Relaxed structures from a DFT study of gaseous GeOI; name: iodooxogermanium

They can include metastable forms and fragments. An ion may have rearranged or come apart. Learned potentials proposed many of the starting structures.

The neutral form of GeOI (1 Ge, 1 I and 1 O atoms, doublet), relaxed in ωB97X-D3(BJ):
3
pbc="F F F"
Ge -0.247 0.018 -0.689
O 0.957 -1.084 -0.872
I -0.709 1.067 1.561

The cation of GeOI (1 Ge, 1 I and 1 O atoms, charge +1, singlet), relaxed in ωB97X-D3(BJ):
3
pbc="F F F"
Ge -0.616 0.234 -1.198
O 0.58 -0.603 -0.242
I 0.036 0.37 1.44

The anion of GeOI (1 Ge, 1 I and 1 O atoms, charge -1, singlet), relaxed in ωB97X-D3(BJ):
3
pbc="F F F"
Ge -0.392 0.092 -0.855
O 0.816 -1.027 -0.998
I -0.424 0.935 1.853
